Relaxed structures: R32 Ni3S2(01-12) on Cmcm KCuO2(010)

4 cells of Ni3S2(01-12) on 4 of KCuO2(010), with [2-201] along [10-1]; the film is strained by +4.4% and −2.1% in the plane and −0.9% along its normal. The learned potential PET-MAD placed the film on the substrate, for up to three pairs of terminations. DFT then relaxed up to 6 Å on each side of the interface, with the rest of the substrate held and the rest of the film rigid, and the same atoms of each slab alone.

The interface (32 Cu, 32 K, 60 Ni, 64 O and 40 S atoms), relaxed in r2SCAN+rVV10:
228
Lattice="4.301 5.4063 0 -8.6021 10.8126 0 0 0 50.4" pbc="T T F"
K -2.145 6.758 7.447
K 2.156 6.758 7.447
K -6.446 12.165 7.447
K -2.145 12.165 7.447
O 0.006 0.027 8.362
O 0.005 2.677 8.363
O -4.295 5.434 8.362
O 0.006 5.434 8.362
O -4.296 8.083 8.363
O 0.005 8.083 8.363
O -4.295 10.84 8.362
O -4.296 13.489 8.363
Cu 0.002 4.055 9.543
Cu -4.299 9.462 9.543
Cu 0.003 9.462 9.543
Cu -4.299 14.868 9.543
Cu 0.002 1.351 9.615
Cu -4.299 6.758 9.615
Cu 0.002 6.758 9.615
Cu -4.299 12.164 9.615
O -0.002 2.732 10.795
O 0.001 5.377 10.796
O -4.303 8.139 10.795
O -0.002 8.139 10.795
O -4.3 10.783 10.796
O 0.001 10.783 10.796
O -4.303 13.545 10.795
O -4.3 16.189 10.796
K -2.145 4.053 11.881
K 2.156 4.053 11.881
K -6.446 9.459 11.881
K -2.145 9.459 11.881
K 0 1.352 13.046
K -4.301 6.758 13.046
K 0 6.758 13.046
K -4.301 12.164 13.046
O -2.151 5.432 14.136
O 2.151 5.432 14.136
O -2.15 8.084 14.136
O 2.151 8.084 14.136
O -6.452 10.838 14.136
O -2.151 10.838 14.136
O -6.452 13.49 14.136
O -2.151 13.49 14.136
Cu -2.151 4.055 15.33
Cu 2.151 4.055 15.33
Cu -6.452 9.461 15.33
Cu -2.151 9.461 15.33
Cu -2.151 6.758 15.389
Cu 2.151 6.758 15.389
Cu -6.452 12.164 15.389
Cu -2.151 12.164 15.389
O -2.151 2.729 16.583
O 2.151 2.729 16.583
O -2.151 5.381 16.583
O 2.151 5.381 16.583
O -6.452 8.135 16.583
O -2.151 8.135 16.583
O -6.452 10.787 16.583
O -2.151 10.787 16.583
K 0 4.055 17.673
K -4.301 9.461 17.673
K 0 9.461 17.673
K -4.301 14.867 17.673
K -2.151 6.758 18.841
K 2.151 6.758 18.841
K -6.452 12.164 18.841
K -2.151 12.164 18.841
O 0 0.025 19.932
O 0 2.678 19.932
O -4.301 5.432 19.932
O 0 5.432 19.932
O -4.301 8.084 19.932
O 0 8.084 19.932
O -4.301 10.838 19.932
O -4.301 13.49 19.932
Cu 0 4.055 21.125
Cu -4.301 9.461 21.125
Cu 0 9.461 21.125
Cu -4.301 14.867 21.125
Cu 0 1.352 21.185
Cu -4.301 6.758 21.185
Cu 0 6.758 21.185
Cu -4.301 12.164 21.185
O 0 2.729 22.378
O 0 5.381 22.378
O -4.301 8.135 22.378
O 0 8.135 22.378
O -4.301 10.787 22.378
O 0 10.787 22.378
O -4.301 13.541 22.378
O -4.301 16.193 22.378
K -2.151 4.055 23.469
K 2.151 4.055 23.469
K -6.452 9.461 23.469
K -2.151 9.461 23.469
K -4.262 12.145 24.54
K 0.076 1.347 24.649
K 0.015 6.758 24.589
K -4.371 6.794 24.676
O -2.154 5.49 25.656
O 2.156 8.047 25.659
O -2.21 8.155 25.733
O -6.302 10.855 25.735
O 2.111 5.383 25.796
O -2.177 10.949 25.805
O -6.295 13.503 25.765
O -2.501 13.571 25.837
Cu -2.001 4.078 26.822
Cu -2.036 6.797 26.895
Cu -6.066 12.169 26.938
Cu 2.372 4.041 27.021
Cu 2.106 6.764 26.957
Cu -2.052 9.523 26.965
Cu -6.593 9.554 27.012
Cu -2.397 12.254 27.076
O -1.951 2.728 28.083
O -1.853 5.494 28.146
O -1.891 8.056 28.21
O -5.899 10.887 28.238
O -1.917 10.901 28.245
O 2.13 5.451 28.289
O -6.078 13.417 28.285
O -2.729 13.676 28.326
K 0.258 0.851 28.689
K -4.459 8.691 28.845
K 0.086 3.908 28.905
K 0.303 9.453 28.951
Ni -5.077 12.275 29.435
Ni -1.615 6.766 29.682
Ni -2.571 11.068 29.909
Ni -3.671 14.185 29.875
Ni 1.91 5.748 30.157
S 3.435 4.528 31.107
S 0.019 6.135 31.134
S -3.144 7.287 31.183
S -4.247 11.404 31.189
S -2.037 3.297 31.253
S 1.231 2.049 31.402
S -6.422 8.766 31.408
S -1.139 10.187 31.385
Ni -0.886 1.486 31.603
Ni -2.03 5.448 31.707
Ni -3.186 9.445 31.727
Ni -1.148 7.923 31.922
Ni -7.569 10.642 31.949
Ni -0.041 3.933 31.998
Ni -2.287 12.043 32.09
Ni 2.307 3.442 32.72
Ni -4.206 6.093 32.731
Ni 1.193 7.413 32.661
Ni -5.302 10.175 32.712
Ni 0.539 1.86 33.54
Ni -0.509 5.908 33.544
Ni -1.622 9.932 33.55
Ni -2.774 14.037 33.483
S 0.654 4.083 34.134
S -0.418 8.102 34.111
S -6.905 10.835 34.141
S -2.611 5.435 34.153
S 2.763 6.791 34.165
S -3.712 9.489 34.158
S -1.533 12.195 34.161
S -4.795 13.557 34.185
Ni 2.638 4.633 34.869
Ni -3.828 7.326 34.872
Ni 1.565 8.656 34.855
Ni -4.904 11.383 34.869
Ni -0.42 2.768 35.582
Ni -1.496 6.823 35.582
Ni -2.571 10.877 35.582
Ni -3.646 14.932 35.582
Ni -3.293 5.271 36.299
Ni 2.083 6.623 36.299
Ni -4.368 9.326 36.299
Ni -5.444 13.381 36.299
S 1.128 2.1 37.027
S -2.084 3.441 36.962
S 3.292 4.793 36.962
S 0.052 6.154 37.027
S -3.16 7.496 36.962
S -6.399 8.857 37.027
S -1.023 10.209 37.027
S -4.235 11.551 36.962
Ni -0.068 3.98 37.696
Ni -1.144 8.035 37.696
Ni -7.595 10.738 37.696
Ni -2.219 12.089 37.696
Ni 2.26 3.497 38.428
Ni -4.192 6.2 38.428
Ni 1.184 7.552 38.428
Ni -5.267 10.255 38.428
Ni 0.453 1.93 39.115
Ni -0.622 5.984 39.115
Ni -1.698 10.039 39.115
Ni -2.773 14.094 39.115
S 0.588 4.162 39.77
S -0.487 8.217 39.77
S -6.939 10.92 39.77
S -1.562 12.271 39.77
S -2.668 5.547 39.887
S 2.709 6.898 39.887
S -3.743 9.601 39.887
S -4.818 13.656 39.887
Ni 2.577 4.756 40.577
Ni -3.875 7.459 40.577
Ni 1.502 8.81 40.577
Ni -4.95 11.514 40.577
Ni -0.445 2.835 41.213
Ni -1.52 6.89 41.213
Ni -2.595 10.944 41.213
Ni -3.671 14.999 41.213
Ni -3.357 5.46 42.059
Ni 2.019 6.812 42.059
Ni -4.432 9.515 42.059
Ni -5.508 13.57 42.059
S -2.019 3.619 42.597
S 3.357 4.97 42.597
S -3.094 7.673 42.597
S -4.17 11.728 42.597
S 1.065 2.478 42.844
S -0.011 6.533 42.844
S -6.462 9.236 42.844
S -1.086 10.587 42.844
Ni -0.037 4.41 42.99
Ni -1.112 8.465 42.99
Ni -7.564 11.168 42.99
Ni -2.188 12.52 42.99

The strained slab of R32 Ni3S2(01-12) alone (60 Ni and 40 S atoms), relaxed in r2SCAN+rVV10:
100
Lattice="4.301 5.4063 0 -8.6021 10.8126 0 0 0 26.88" pbc="T T F"
Ni -1.831 8.945 7.182
S -3.567 12.515 7.311
S -4.481 15.882 7.275
S -2.763 7.117 7.667
S -5.056 9.353 7.821
Ni -5.139 13.877 7.827
Ni -7.122 9.028 7.86
Ni -3.356 10.597 8.15
Ni -0.568 1.685 8.161
S -1.958 3.272 8.173
Ni 2.209 5.235 8.243
S 0.25 6.046 8.242
S -1.016 10.528 8.194
S 1.528 2.299 8.322
Ni -1.888 5.369 8.498
Ni -1.885 12.426 8.848
Ni 0.113 3.924 8.887
Ni -1.093 7.684 9.048
Ni -7.439 11.03 8.972
Ni -3.608 8.403 9.174
Ni -4.058 6.041 9.72
Ni 1.35 7.355 9.673
Ni -5.249 10.185 9.784
Ni 2.335 3.474 9.923
Ni -1.72 9.919 10.201
Ni -2.782 14.115 10.395
Ni 0.515 1.932 10.506
Ni -0.492 5.849 10.504
S -1.511 12.246 11.022
S -0.401 8.131 11.051
S -6.886 10.895 11.087
S 0.657 4.117 11.189
S -2.573 5.416 11.18
S 2.814 6.804 11.199
S -3.671 9.537 11.171
S -4.712 13.566 11.192
Ni -3.796 7.348 11.811
Ni 1.581 8.661 11.834
Ni 2.653 4.684 11.911
Ni -4.884 11.413 11.86
Ni -0.38 2.797 12.559
Ni -1.455 6.852 12.559
Ni -2.53 10.907 12.559
Ni -3.605 14.961 12.559
Ni -3.252 5.3 13.276
Ni 2.124 6.652 13.276
Ni -4.328 9.355 13.276
Ni -5.403 13.41 13.276
S -2.044 3.471 13.94
S 3.333 4.822 13.94
S -3.119 7.525 13.94
S -4.194 11.58 13.94
S 1.168 2.129 14.004
S 0.093 6.184 14.004
S -6.359 8.887 14.004
S -0.982 10.238 14.004
Ni -0.027 4.009 14.673
Ni -1.103 8.064 14.673
Ni -7.554 10.767 14.673
Ni -2.178 12.118 14.673
Ni 2.3 3.526 15.405
Ni -4.151 6.23 15.405
Ni 1.225 7.581 15.405
Ni -5.226 10.284 15.405
Ni 0.494 1.959 16.092
Ni -0.582 6.014 16.092
Ni -1.657 10.068 16.092
Ni -2.732 14.123 16.092
S 0.629 4.191 16.747
S -0.446 8.246 16.747
S -6.898 10.949 16.747
S -1.522 12.3 16.747
S -2.627 5.576 16.864
S 2.749 6.927 16.864
S -3.702 9.631 16.864
S -4.777 13.685 16.864
Ni 2.618 4.785 17.554
Ni -3.834 7.488 17.554
Ni 1.542 8.84 17.554
Ni -4.909 11.543 17.554
Ni -0.404 2.864 18.19
Ni -1.48 6.919 18.19
Ni -2.555 10.973 18.19
Ni -3.63 15.028 18.19
Ni -3.317 5.49 19.036
Ni 2.06 6.841 19.036
Ni -4.392 9.544 19.036
Ni -5.467 13.599 19.036
S -1.978 3.648 19.574
S 3.398 4.999 19.574
S -3.054 7.703 19.574
S -4.129 11.757 19.574
S 1.105 2.507 19.821
S 0.03 6.562 19.821
S -6.422 9.265 19.821
S -1.045 10.617 19.821
Ni 0.003 4.439 19.967
Ni -1.072 8.494 19.967
Ni -7.523 11.197 19.967
Ni -2.147 12.549 19.967

The interface (32 Cu, 32 K, 60 Ni, 64 O and 40 S atoms), relaxed in r2SCAN+rVV10:
228
Lattice="4.301 5.4063 0 -8.6021 10.8126 0 0 0 50.4" pbc="T T F"
K -2.145 6.758 6.685
K 2.156 6.758 6.685
K -6.446 12.165 6.685
K -2.145 12.165 6.685
O 0.006 0.027 7.6
O 0.005 2.677 7.601
O -4.295 5.434 7.6
O 0.006 5.434 7.6
O -4.296 8.083 7.601
O 0.005 8.083 7.601
O -4.295 10.84 7.6
O -4.296 13.489 7.601
Cu 0.002 4.055 8.781
Cu -4.299 9.462 8.781
Cu 0.003 9.462 8.781
Cu -4.299 14.868 8.781
Cu 0.002 1.351 8.853
Cu -4.299 6.758 8.853
Cu 0.002 6.758 8.853
Cu -4.299 12.164 8.853
O -0.002 2.732 10.032
O 0.001 5.377 10.033
O -4.303 8.139 10.032
O -0.002 8.139 10.032
O -4.3 10.783 10.033
O 0.001 10.783 10.033
O -4.303 13.545 10.032
O -4.3 16.189 10.033
K -2.145 4.053 11.119
K 2.156 4.053 11.119
K -6.446 9.459 11.119
K -2.145 9.459 11.119
K 0 1.352 12.284
K -4.301 6.758 12.284
K 0 6.758 12.284
K -4.301 12.164 12.284
O -2.151 5.432 13.374
O 2.151 5.432 13.374
O -2.15 8.084 13.374
O 2.151 8.084 13.374
O -6.452 10.838 13.374
O -2.151 10.838 13.374
O -6.452 13.49 13.374
O -2.151 13.49 13.374
Cu -2.151 4.055 14.568
Cu 2.151 4.055 14.568
Cu -2.151 6.758 14.627
Cu 2.151 6.758 14.627
Cu -6.452 9.461 14.568
Cu -2.151 9.461 14.568
Cu -6.452 12.164 14.627
Cu -2.151 12.164 14.627
O -2.151 2.729 15.821
O 2.151 2.729 15.821
O -2.151 5.381 15.821
O 2.151 5.381 15.821
O -6.452 8.135 15.821
O -2.151 8.135 15.821
O -6.452 10.787 15.821
O -2.151 10.787 15.821
K 0 4.055 16.911
K -4.301 9.461 16.911
K 0 9.461 16.911
K -4.301 14.867 16.911
K -2.151 6.758 18.079
K 2.151 6.758 18.079
K -6.452 12.164 18.079
K -2.151 12.164 18.079
O 0 0.025 19.169
O 0 2.678 19.169
O -4.301 5.432 19.169
O 0 5.432 19.169
O -4.301 8.084 19.169
O 0 8.084 19.169
O -4.301 10.838 19.169
O -4.301 13.49 19.169
Cu 0 1.352 20.422
Cu 0 4.055 20.363
Cu -4.301 6.758 20.422
Cu 0 6.758 20.422
Cu -4.301 9.461 20.363
Cu 0 9.461 20.363
Cu -4.301 12.164 20.422
Cu -4.301 14.867 20.363
O 0 2.729 21.616
O 0 5.381 21.616
O -4.301 8.135 21.616
O 0 8.135 21.616
O -4.301 10.787 21.616
O 0 10.787 21.616
O -4.301 13.541 21.616
O -4.301 16.193 21.616
K -2.151 4.055 22.706
K 2.151 4.055 22.706
K -6.452 9.461 22.706
K -2.151 9.461 22.706
K 0.022 1.354 23.872
K -4.3 6.762 23.869
K 0.016 6.754 23.869
K -4.293 12.162 23.868
O -2.15 5.436 24.944
O -2.135 8.081 24.946
O 2.181 5.434 24.961
O 2.162 8.075 24.95
O -6.442 10.843 24.967
O -2.143 10.847 24.955
O -6.421 13.486 24.966
O -2.154 13.488 24.964
Cu -2.149 4.054 26.125
Cu 2.203 4.055 26.145
Cu -6.455 9.461 26.147
Cu -2.135 9.461 26.129
Cu -2.141 6.758 26.195
Cu 2.178 6.758 26.208
Cu -6.424 12.165 26.219
Cu -2.152 12.164 26.212
O -2.134 2.739 27.37
O -2.153 5.377 27.363
O 2.205 5.38 27.382
O -6.461 8.137 27.384
O -2.127 8.136 27.366
O -6.436 10.782 27.387
O -2.144 10.776 27.374
O -6.398 13.55 27.386
K 0.001 4.09 28.39
K -4.279 9.405 28.433
K 0.015 9.458 28.44
K -4.267 14.899 28.544
S 0.44 7.374 31.034
S -6.044 10.079 31.045
S 1.602 3.283 31.071
S -0.607 11.409 31.066
S -0.712 1.162 31.404
S -1.704 5.106 31.355
S -2.767 9.156 31.415
S -3.728 13.106 31.393
Ni 0.492 5.07 31.643
Ni -7.063 11.879 31.699
Ni -5.878 7.783 31.841
Ni -0.542 9.142 31.849
Ni -2.14 2.978 31.888
Ni -3.232 7.047 31.922
Ni -4.352 11.083 31.933
Ni 3.061 4.53 31.994
Ni -0.924 6.692 32.729
Ni -7.454 9.419 32.681
Ni -2.044 10.78 32.742
Ni 0.144 2.705 32.757
Ni -4.982 13.194 33.243
Ni -2.79 5.037 33.294
Ni -3.876 9.087 33.329
Ni 2.614 6.49 33.418
S -1.581 3.274 34.096
S -2.648 7.276 34.081
S -5.91 8.674 34.144
S -0.523 10.018 34.148
S -3.759 11.357 34.081
S -4.806 15.421 34.086
S 0.579 5.986 34.174
S -6.964 12.725 34.155
Ni -0.662 7.883 34.834
Ni -7.108 10.581 34.825
Ni -1.754 11.947 34.842
Ni 0.416 3.847 34.857
Ni -3.687 5.977 35.497
Ni 1.688 7.362 35.532
Ni -4.76 10.038 35.505
Ni -5.827 14.093 35.495
Ni 0.963 1.753 36.252
Ni -0.112 5.807 36.252
Ni -6.564 8.511 36.252
Ni -1.188 9.862 36.252
S 1.096 3.978 36.916
S 0.021 8.032 36.916
S -6.43 10.736 36.916
S -1.054 12.087 36.916
S -2.143 5.339 36.981
S 3.233 6.691 36.981
S -3.218 9.394 36.981
S -4.294 13.448 36.981
Ni -2.264 3.164 37.649
Ni 3.113 4.516 37.649
Ni -3.339 7.219 37.649
Ni -4.414 11.274 37.649
Ni 0.062 2.668 38.367
Ni -1.013 6.723 38.367
Ni -7.465 9.426 38.367
Ni -2.088 10.777 38.367
Ni -2.81 5.17 39.076
Ni 2.566 6.521 39.076
Ni -3.885 9.225 39.076
Ni -4.96 13.279 39.076
S -1.606 3.343 39.736
S -2.681 7.397 39.736
S -3.757 11.452 39.736
S -4.832 15.507 39.736
S 1.601 2.03 39.818
S 0.525 6.085 39.818
S -5.926 8.788 39.818
S -0.55 10.14 39.818
Ni 0.397 3.919 40.488
Ni -0.678 7.974 40.488
Ni -7.129 10.677 40.488
Ni -1.753 12.028 40.488
Ni -3.705 6.084 41.186
Ni 1.671 7.435 41.186
Ni -4.78 10.139 41.186
Ni -5.856 14.193 41.186
Ni 0.907 1.891 41.916
Ni -0.169 5.946 41.916
Ni -6.62 8.649 41.916
Ni -1.244 10 41.916
S 1.141 4.239 42.518
S -5.31 6.942 42.518
S 0.066 8.293 42.518
S -6.385 10.997 42.518
S -1.14 1.572 42.865
S -2.215 5.627 42.865
S -3.291 9.681 42.865
S -4.366 13.736 42.865
Ni -2.291 3.507 43.054
Ni 3.086 4.858 43.054
Ni -3.366 7.561 43.054
Ni -4.441 11.616 43.054
Ni -0.077 3.151 43.751
Ni -1.152 7.205 43.751
Ni -7.604 9.909 43.751
Ni -2.228 11.26 43.751

The strained slab of R32 Ni3S2(01-12) alone (60 Ni and 40 S atoms), relaxed in r2SCAN+rVV10:
100
Lattice="4.301 5.4063 0 -8.6021 10.8126 0 0 0 25.92" pbc="T T F"
S 1.562 3.296 6.616
S 0.433 7.384 6.587
S -6.045 10.094 6.599
S -0.623 11.421 6.611
S -1.746 5.14 6.906
S -2.831 9.192 6.935
S -3.759 13.136 6.931
S -0.716 1.164 6.964
Ni 0.445 5.093 7.098
Ni -0.616 9.167 7.231
Ni -7.074 11.888 7.253
Ni -2.165 3.005 7.446
Ni -5.906 7.801 7.357
Ni 3.055 4.521 7.522
Ni -3.232 7.052 7.461
Ni -4.328 11.076 7.466
Ni -7.46 9.433 8.234
Ni 0.129 2.724 8.302
Ni -0.924 6.712 8.279
Ni -2.035 10.777 8.302
Ni -4.996 13.189 8.776
Ni -2.799 5.06 8.855
Ni -3.887 9.091 8.873
Ni 2.594 6.496 8.954
S -1.596 3.291 9.641
S -2.66 7.297 9.623
S -3.768 11.368 9.62
S -4.825 15.432 9.624
S 0.564 6.004 9.732
S -5.926 8.69 9.696
S -0.53 10.035 9.711
S -6.981 12.743 9.704
Ni 0.399 3.865 10.407
Ni -0.678 7.9 10.39
Ni -7.129 10.601 10.375
Ni -1.771 11.964 10.394
Ni -3.7 6.002 11.05
Ni -5.841 14.109 11.04
Ni 1.676 7.38 11.079
Ni -4.776 10.058 11.052
Ni 0.947 1.774 11.803
Ni -0.128 5.829 11.803
Ni -6.58 8.532 11.803
Ni -1.203 9.883 11.803
S 1.081 3.999 12.467
S -2.159 5.36 12.531
S 3.217 6.712 12.531
S 0.005 8.053 12.467
S -3.234 9.415 12.531
S -6.446 10.757 12.467
S -1.07 12.108 12.467
S -4.309 13.47 12.531
Ni -2.28 3.186 13.2
Ni 3.097 4.537 13.2
Ni -3.355 7.24 13.2
Ni -4.43 11.295 13.2
Ni 0.046 2.689 13.917
Ni -1.029 6.744 13.917
Ni -7.481 9.447 13.917
Ni -2.104 10.798 13.917
Ni -2.826 5.191 14.627
Ni 2.551 6.543 14.627
Ni -3.901 9.246 14.627
Ni -4.976 13.3 14.627
S -1.622 3.364 15.287
S -2.697 7.418 15.287
S -3.772 11.473 15.287
S -4.848 15.528 15.287
S 1.585 2.051 15.368
S 0.51 6.106 15.368
S -5.942 8.809 15.368
S -0.566 10.161 15.368
Ni 0.382 3.94 16.038
Ni -0.694 7.995 16.038
Ni -7.145 10.698 16.038
Ni -1.769 12.05 16.038
Ni -3.721 6.105 16.736
Ni 1.655 7.456 16.736
Ni -4.796 10.16 16.736
Ni -5.872 14.214 16.736
Ni 0.891 1.912 17.466
Ni -0.185 5.967 17.466
Ni -6.636 8.67 17.466
Ni -1.26 10.021 17.466
S 1.126 4.26 18.068
S -5.326 6.963 18.068
S 0.05 8.315 18.068
S -6.401 11.018 18.068
S -1.156 1.593 18.415
S -2.231 5.648 18.415
S -3.306 9.703 18.415
S -4.382 13.757 18.415
Ni -2.306 3.528 18.604
Ni 3.07 4.88 18.604
Ni -3.382 7.583 18.604
Ni -4.457 11.637 18.604
Ni -0.093 3.172 19.301
Ni -1.168 7.227 19.301
Ni -7.62 9.93 19.301
Ni -2.243 11.281 19.301

The interface (32 Cu, 32 K, 60 Ni, 64 O and 40 S atoms), relaxed in r2SCAN+rVV10:
228
Lattice="4.301 5.4063 0 -8.6021 10.8126 0 0 0 51.84" pbc="T T F"
K -2.145 6.758 6.739
K 2.156 6.758 6.739
K -6.446 12.165 6.739
K -2.145 12.165 6.739
O 0.006 0.027 7.654
O 0.005 2.677 7.655
O -4.295 5.434 7.654
O 0.006 5.434 7.654
O -4.296 8.083 7.655
O 0.005 8.083 7.655
O -4.295 10.84 7.654
O -4.296 13.489 7.655
Cu 0.002 4.055 8.835
Cu -4.299 9.462 8.835
Cu 0.003 9.462 8.835
Cu -4.299 14.868 8.835
Cu 0.002 1.351 8.907
Cu -4.299 6.758 8.907
Cu 0.002 6.758 8.907
Cu -4.299 12.164 8.907
O -0.002 2.732 10.086
O 0.001 5.377 10.088
O -4.303 8.139 10.086
O -0.002 8.139 10.086
O -4.3 10.783 10.088
O 0.001 10.783 10.088
O -4.303 13.545 10.086
O -4.3 16.189 10.088
K -2.145 4.053 11.173
K 2.156 4.053 11.173
K -6.446 9.459 11.173
K -2.145 9.459 11.173
K 0 1.352 12.338
K -4.301 6.758 12.338
K 0 6.758 12.338
K -4.301 12.164 12.338
O -2.151 5.432 13.428
O 2.151 5.432 13.428
O -2.15 8.084 13.428
O 2.151 8.084 13.428
O -6.452 10.838 13.428
O -2.151 10.838 13.428
O -6.452 13.49 13.428
O -2.151 13.49 13.428
Cu -2.151 4.055 14.622
Cu 2.151 4.055 14.622
Cu -6.452 9.461 14.622
Cu -2.151 9.461 14.622
Cu -2.151 6.758 14.681
Cu 2.151 6.758 14.681
Cu -6.452 12.164 14.681
Cu -2.151 12.164 14.681
O -2.151 2.729 15.875
O 2.151 2.729 15.875
O -2.151 5.381 15.875
O 2.151 5.381 15.875
O -6.452 8.135 15.875
O -2.151 8.135 15.875
O -6.452 10.787 15.875
O -2.151 10.787 15.875
K 0 4.055 16.965
K -4.301 9.461 16.965
K 0 9.461 16.965
K -4.301 14.867 16.965
K -2.151 6.758 18.133
K 2.151 6.758 18.133
K -6.452 12.164 18.133
K -2.151 12.164 18.133
O 0 0.025 19.224
O 0 2.678 19.224
O -4.301 5.432 19.224
O 0 5.432 19.224
O -4.301 8.084 19.224
O 0 8.084 19.224
O -4.301 10.838 19.224
O -4.301 13.49 19.224
Cu 0 4.055 20.417
Cu -4.301 9.461 20.417
Cu 0 9.461 20.417
Cu -4.301 14.867 20.417
Cu 0 1.352 20.477
Cu -4.301 6.758 20.477
Cu 0 6.758 20.477
Cu -4.301 12.164 20.477
O 0 2.729 21.67
O 0 5.381 21.67
O -4.301 8.135 21.67
O 0 8.135 21.67
O -4.301 10.787 21.67
O 0 10.787 21.67
O -4.301 13.541 21.67
O -4.301 16.193 21.67
K -2.151 4.055 22.761
K 2.151 4.055 22.761
K -6.452 9.461 22.761
K -2.151 9.461 22.761
K 0.006 1.349 23.928
K -4.295 6.756 23.923
K 0.028 6.755 23.923
K -4.318 12.17 23.925
O -2.114 5.428 25.001
O 2.158 5.428 25.037
O -2.142 8.072 24.985
O 2.179 8.068 25.02
O -6.46 10.852 25.023
O -2.163 10.851 24.985
O -6.459 13.489 25.04
O -2.157 13.494 25.002
Cu -2.091 4.052 26.188
Cu 2.143 4.053 26.224
Cu -2.118 6.756 26.243
Cu -6.471 9.462 26.192
Cu -2.16 9.461 26.157
Cu -2.167 12.167 26.244
Cu 2.172 6.754 26.282
Cu -6.467 12.164 26.286
O -2.103 2.741 27.44
O -2.085 5.381 27.422
O -6.47 8.133 27.425
O -2.138 8.144 27.403
O -6.476 10.772 27.445
O -2.176 10.78 27.403
O 2.133 2.73 27.466
O 2.155 5.377 27.462
K -0.004 9.52 28.346
K -4.281 9.442 28.418
K -4.284 14.826 28.534
K -0.008 4.047 28.583
S 2.314 4.531 31.063
S -4.136 7.232 31.061
S 1.304 8.599 31.083
S -5.221 11.274 31.061
Ni -4.033 5.099 31.686
Ni 1.325 6.449 31.663
Ni -5.162 9.123 31.691
Ni -6.221 13.183 31.657
Ni -1.938 4.325 32.581
Ni 3.417 5.658 32.561
Ni -3.039 8.359 32.557
Ni -4.116 12.406 32.551
Ni 1.506 4.22 33.093
Ni -4.943 6.928 33.101
Ni 0.443 8.288 33.098
Ni -6.027 10.978 33.096
S -3.71 5.111 33.814
S 1.661 6.455 33.794
S -4.789 9.156 33.81
S -5.866 13.205 33.788
S -0.435 3.691 33.887
S -1.515 7.757 33.869
S -7.975 10.45 33.876
S -2.598 11.804 33.87
Ni -0.619 1.562 34.559
Ni -1.691 5.631 34.569
Ni -2.767 9.674 34.554
Ni -3.846 13.723 34.551
Ni 0.662 5.121 35.237
Ni -5.795 7.821 35.238
Ni -0.415 9.176 35.237
Ni -6.868 11.876 35.236
Ni -1.131 3.567 35.968
Ni -2.206 7.627 35.965
Ni -3.284 11.675 35.962
Ni -4.359 15.727 35.963
S 0.079 1.734 36.646
S -0.996 5.794 36.65
S -2.073 9.846 36.645
S -3.149 13.898 36.643
S 2.209 4.454 36.697
S -4.242 7.157 36.697
S 1.134 8.509 36.697
S -5.318 11.212 36.697
Ni 1.014 6.334 37.366
Ni -5.438 9.038 37.366
Ni -0.062 10.389 37.366
Ni -6.513 13.092 37.366
Ni -2.037 4.486 38.083
Ni 3.339 5.838 38.083
Ni -3.112 8.541 38.083
Ni -4.188 12.596 38.083
Ni 1.542 4.286 38.8
Ni -4.91 6.989 38.8
Ni 0.466 8.341 38.8
Ni -5.985 11.044 38.8
S -0.489 3.818 39.528
S -3.701 5.16 39.464
S 1.675 6.511 39.464
S -1.565 7.872 39.528
S -4.777 9.214 39.464
S -8.016 10.576 39.528
S -2.64 11.927 39.528
S -5.852 13.269 39.464
Ni -0.613 1.657 40.191
Ni -1.689 5.711 40.191
Ni -2.764 9.766 40.191
Ni -3.839 13.821 40.191
Ni 0.641 5.192 40.93
Ni -5.81 7.895 40.93
Ni -0.434 9.246 40.93
Ni -6.885 11.95 40.93
Ni -1.184 3.66 41.624
Ni -2.259 7.715 41.624
Ni -3.335 11.77 41.624
Ni -4.41 15.824 41.624
S 0.038 1.865 42.261
S -1.037 5.92 42.261
S -2.112 9.975 42.261
S -3.188 14.03 42.261
S 2.173 4.51 42.382
S -4.278 7.213 42.382
S 1.098 8.565 42.382
S -5.354 11.268 42.382
Ni 0.894 6.356 43.085
Ni -5.557 9.059 43.085
Ni -0.181 10.411 43.085
Ni -6.632 13.114 43.085
Ni -2.104 4.723 43.596
Ni 3.272 6.074 43.596
Ni -3.179 8.777 43.596
Ni -4.255 12.832 43.596
Ni 1.891 4.338 44.504
Ni -4.561 7.041 44.504
Ni 0.815 8.393 44.504
Ni -5.636 11.096 44.504
S -3.614 5.128 45.117
S 1.763 6.479 45.117
S -4.689 9.182 45.117
S -5.764 13.237 45.117
